Relaxed crystal structures

Mg11Ni24VO36 (Cmmm), relaxed in r2SCAN+U:
{"group": "Cmmm", "cell": {"a": 17.735, "b": 8.386, "c": 8.918}, "sites": [["V", "2a", 0, 0, 0], ["Mg", "2b", 0.5, 0, 0], ["Mg", "4k", 0, 0, 0.3334], ["Mg", "4l", 0, 0.5, 0.3333], ["Mg", "4f", 0.25, 0.25, 0.5], ["Mg", "8m", 0.25, 0.25, 0.1668], ["Ni", "4g", 0.1669, 0, 0], ["Ni", "4g", 0.3338, 0, 0], ["Ni", "8o", 0.1669, 0, 0.3344], ["Ni", "8o", 0.3338, 0, 0.3335], ["Ni", "8q", 0.0837, 0.2499, 0.5], ["Ni", "16r", 0.084, 0.2505, 0.1671], ["O", "4i", 0, 0.2547, 0], ["O", "8n", 0, 0.2499, 0.3331], ["O", "8p", 0.167, 0.2499, 0], ["O", "16r", 0.1671, 0.2501, 0.3336], ["O", "4h", 0.083, 0, 0.5], ["O", "4h", 0.2503, 0, 0.5], ["O", "4h", 0.4171, 0, 0.5], ["O", "8o", 0.0849, 0, 0.1696], ["O", "8o", 0.2503, 0, 0.1668], ["O", "8o", 0.4169, 0, 0.167]]}

Mg11Ni24VO36 (Cmmm), relaxed in r2SCANh:
{"group": "Cmmm", "cell": {"a": 17.652, "b": 8.349, "c": 8.881}, "sites": [["V", "2a", 0, 0, 0], ["Mg", "2b", 0.5, 0, 0], ["Mg", "4k", 0, 0, 0.3334], ["Mg", "4l", 0, 0.5, 0.3333], ["Mg", "4f", 0.25, 0.25, 0.5], ["Mg", "8m", 0.25, 0.25, 0.1668], ["Ni", "4g", 0.167, 0, 0], ["Ni", "4g", 0.3338, 0, 0], ["Ni", "8o", 0.167, 0, 0.3344], ["Ni", "8o", 0.3338, 0, 0.3335], ["Ni", "8q", 0.0837, 0.2499, 0.5], ["Ni", "16r", 0.084, 0.2504, 0.1671], ["O", "4i", 0, 0.2547, 0], ["O", "8n", 0, 0.2499, 0.3331], ["O", "8p", 0.1669, 0.2499, 0], ["O", "16r", 0.167, 0.2501, 0.3336], ["O", "4h", 0.0832, 0, 0.5], ["O", "4h", 0.2503, 0, 0.5], ["O", "4h", 0.417, 0, 0.5], ["O", "8o", 0.0851, 0, 0.1695], ["O", "8o", 0.2503, 0, 0.1668], ["O", "8o", 0.4167, 0, 0.167]]}

Mg12Ni23VO36 (Amm2), relaxed in r2SCAN+U:
{"group": "Amm2", "cell": {"a": 8.917, "b": 8.388, "c": 17.738}, "sites": [["V", "2a", 0, 0, 0.1659], ["Mg", "2a", 0, 0, 0.9989], ["Mg", "4c", 0.3337, 0, 0.9997], ["Mg", "2a", 0, 0, 0.5001], ["Mg", "4c", 0.3335, 0, 0.5], ["Mg", "4e", 0.5, 0.25, 0.25], ["Mg", "8f", 0.1674, 0.251, 0.2505], ["Ni", "4c", 0.3339, 0, 0.1662], ["Ni", "2a", 0, 0, 0.3343], ["Ni", "4c", 0.3339, 0, 0.3341], ["Ni", "2a", 0, 0, 0.6663], ["Ni", "4c", 0.3334, 0, 0.6662], ["Ni", "2a", 0, 0, 0.8336], ["Ni", "4c", 0.3337, 0, 0.8338], ["Ni", "4e", 0.5, 0.25, 0.0837], ["Ni", "8f", 0.1672, 0.2506, 0.0834], ["Ni", "4e", 0.5, 0.25, 0.4163], ["Ni", "8f", 0.1668, 0.2499, 0.4163], ["O", "4d", 0, 0.25, 0], ["O", "8f", 0.3336, 0.2503, -0.0001], ["O", "4d", 0, 0.2541, 0.1672], ["O", "8f", 0.3333, 0.2499, 0.167], ["O", "4d", 0, 0.25, 0.3331], ["O", "8f", 0.3337, 0.2504, 0.3331], ["O", "2b", 0.5, 0, 0.083], ["O", "4c", 0.1693, 0, 0.0811], ["O", "2b", 0.5, 0, 0.2498], ["O", "4c", 0.1693, 0, 0.2515], ["O", "2b", 0.5, 0, 0.417], ["O", "4c", 0.1667, 0, 0.4173], ["O", "2b", 0.5, 0, 0.583], ["O", "4c", 0.1672, 0, 0.5828], ["O", "2b", 0.5, 0, 0.7498], ["O", "4c", 0.1675, 0, 0.7503], ["O", "2b", 0.5, 0, 0.9171], ["O", "4c", 0.1667, 0, 0.9166]]}

Mg12Ni23VO36 (Cm), relaxed in r2SCAN+U:
{"group": "Cm", "cell": {"a": 15.397, "b": 8.917, "c": 9.809, "beta": 99.88}, "sites": [["V", "2a", 0.9173, 0, 0.2492], ["Mg", "2a", 0.0004, 0, -0.0017], ["Mg", "4b", 0, 0.3336, -0.0005], ["Mg", "2a", 0.25, 0, 0.2501], ["Mg", "4b", 0.2494, 0.3328, 0.2501], ["Mg", "2a", 0.5, 0, 0.5], ["Mg", "4b", 0.5004, 0.3327, 0.5015], ["Mg", "2a", 0.7499, 0, 0.7501], ["Mg", "4b", 0.7499, 0.3333, 0.7502], ["Ni", "4b", 0.9167, 0.3339, 0.2493], ["Ni", "2a", 0.1672, 0, 0.5], ["Ni", "4b", 0.1668, 0.3333, 0.4995], ["Ni", "2a", 0.4168, 0, 0.7494], ["Ni", "4b", 0.4167, 0.3332, 0.7493], ["Ni", "2a", 0.6664, 0, 0.999], ["Ni", "4b", 0.6668, 0.3333, 0.9993], ["Ni", "2a", 0.0834, 0, 0.7505], ["Ni", "4b", 0.0833, 0.3335, 0.7507], ["Ni", "2a", 0.3332, 0, 0.0006], ["Ni", "4b", 0.3329, 0.3328, -0.0003], ["Ni", "2a", 0.5831, 0, 0.2505], ["Ni", "4b", 0.5834, 0.3331, 0.2506], ["Ni", "2a", 0.8329, 0, 0.5016], ["Ni", "4b", 0.8331, 0.3338, 0.5012], ["O", "2a", 0.1249, 0, 0.125], ["O", "4b", 0.1249, 0.3331, 0.1251], ["O", "2a", 0.375, 0, 0.3749], ["O", "4b", 0.3743, 0.3308, 0.3774], ["O", "2a", 0.625, 0, 0.6248], ["O", "4b", 0.6252, 0.3329, 0.6256], ["O", "2a", 0.8749, 0, 0.8748], ["O", "4b", 0.8749, 0.3337, 0.8746], ["O", "2a", 0.0435, 0, 0.3786], ["O", "4b", 0.0413, 0.3332, 0.3754], ["O", "2a", 0.2914, 0, 0.6255], ["O", "4b", 0.2912, 0.3333, 0.6259], ["O", "2a", 0.5414, 0, 0.8755], ["O", "4b", 0.5416, 0.3333, 0.8747], ["O", "2a", 0.7896, 0, 0.1236], ["O", "4b", 0.7914, 0.3333, 0.1254], ["O", "2a", 0.2087, 0, 0.8748], ["O", "4b", 0.2085, 0.3332, 0.8745], ["O", "2a", 0.4585, 0, 0.1246], ["O", "4b", 0.4592, 0.3307, 0.1215], ["O", "2a", 0.7085, 0, 0.3746], ["O", "4b", 0.7084, 0.3333, 0.3745], ["O", "2a", 0.9586, 0, 0.6248], ["O", "4b", 0.9588, 0.3337, 0.6251]]}

Mg11Ni24SnO36 (Cmmm), relaxed in r2SCAN+U:
{"group": "Cmmm", "cell": {"a": 17.822, "b": 8.44, "c": 8.976}, "sites": [["Sn", "2a", 0, 0, 0], ["Mg", "2b", 0.5, 0, 0], ["Mg", "4k", 0, 0, 0.3379], ["Mg", "4l", 0, 0.5, 0.3338], ["Mg", "4f", 0.25, 0.25, 0.5], ["Mg", "8m", 0.25, 0.25, 0.1673], ["Ni", "4g", 0.1691, 0, 0], ["Ni", "4g", 0.3342, 0, 0], ["Ni", "8o", 0.169, 0, 0.338], ["Ni", "8o", 0.3339, 0, 0.3342], ["Ni", "8q", 0.084, 0.2499, 0.5], ["Ni", "16r", 0.0852, 0.2528, 0.1695], ["O", "4i", 0, 0.2692, 0], ["O", "8n", 0, 0.2498, 0.3329], ["O", "8p", 0.1669, 0.2492, 0], ["O", "16r", 0.1675, 0.2512, 0.3346], ["O", "4h", 0.0831, 0, 0.5], ["O", "4h", 0.2519, 0, 0.5], ["O", "4h", 0.4175, 0, 0.5], ["O", "8o", 0.0907, 0, 0.181], ["O", "8o", 0.2514, 0, 0.166], ["O", "8o", 0.4163, 0, 0.1687]]}

SrMg11Ni24O36 (Cmmm), relaxed in r2SCAN+U:
{"group": "Cmmm", "cell": {"a": 17.813, "b": 8.443, "c": 8.979}, "sites": [["Sr", "2a", 0, 0, 0], ["Mg", "2b", 0.5, 0, 0], ["Mg", "4k", 0, 0, 0.3388], ["Mg", "4l", 0, 0.5, 0.3337], ["Mg", "4f", 0.25, 0.25, 0.5], ["Mg", "8m", 0.25, 0.25, 0.1673], ["Ni", "4g", 0.169, 0, 0], ["Ni", "4g", 0.3343, 0, 0], ["Ni", "8o", 0.169, 0, 0.3377], ["Ni", "8o", 0.3339, 0, 0.3342], ["Ni", "8q", 0.0841, 0.25, 0.5], ["Ni", "16r", 0.0851, 0.2528, 0.1693], ["O", "4i", 0, 0.2717, 0], ["O", "8n", 0, 0.2496, 0.3329], ["O", "8p", 0.1668, 0.2489, 0], ["O", "16r", 0.1675, 0.2514, 0.3347], ["O", "4h", 0.0831, 0, 0.5], ["O", "4h", 0.2513, 0, 0.5], ["O", "4h", 0.4174, 0, 0.5], ["O", "8o", 0.0914, 0, 0.1825], ["O", "8o", 0.2515, 0, 0.1659], ["O", "8o", 0.416, 0, 0.1692]]}
